Relaxed crystal structures

Na2BeB2O5 (C2/c), relaxed in PBE:
{"group": "C2/c", "cell": {"a": 5.918, "b": 8.155, "c": 9.151, "beta": 97.77}, "sites": [["Na", "8f", 0.0096, 0.1952, 0.071], ["Be", "4e", 0, 0.7889, 0.25], ["B", "8f", 0.1664, 0.4945, 0.6785], ["O", "4e", 0, 0.4236, 0.25], ["O", "8f", 0.1518, 0.3296, 0.6556], ["O", "8f", 0.1647, 0.09, 0.8664]]}

B2O3 (C2), relaxed in PBE:
{"group": "C2", "cell": {"a": 12.63, "b": 10.42, "c": 10.526, "beta": 124.57}, "sites": [["B", "4c", 0.0613, 0.9296, 0.1449], ["B", "4c", 0.2284, 0.9463, 0.4139], ["B", "4c", 0.0713, 0.7793, 0.3231], ["B", "4c", 0.4345, 0.0731, 0.5559], ["O", "2a", 0, -0.0208, 0], ["O", "2b", 0, 0.5207, 0.5], ["O", "4c", 0.18, 0.84, 0.4437], ["O", "4c", 0.0118, 0.8234, 0.1735], ["O", "4c", 0.1702, -0.0094, 0.2644], ["O", "4c", 0.3303, 0.0097, 0.5348], ["O", "4c", 0.0177, 0.6791, 0.3508]]}

H3B7O9 (C2), relaxed in PBE:
{"group": "C2", "cell": {"a": 13.425, "b": 9.394, "c": 9.022, "beta": 113.95}, "sites": [["B", "4c", 0.0942, 0, 0.2967], ["B", "4c", 0.429, 0.2824, 0.5574], ["B", "4c", 0.2678, 0.135, 0.3994], ["B", "2a", 0, 0.9716, 0], ["O", "4c", 0.0548, 0.0479, 0.1389], ["O", "4c", 0.1831, 0.0644, 0.4146], ["O", "4c", 0.3302, 0.2188, 0.5279], ["O", "4c", 0.0384, 0.897, 0.3399], ["O", "2b", 0, 0.7239, 0.5], ["H", "4c", 0.2864, 0.1237, 0.2806], ["H", "2a", 0, 0.8437, 0]]}
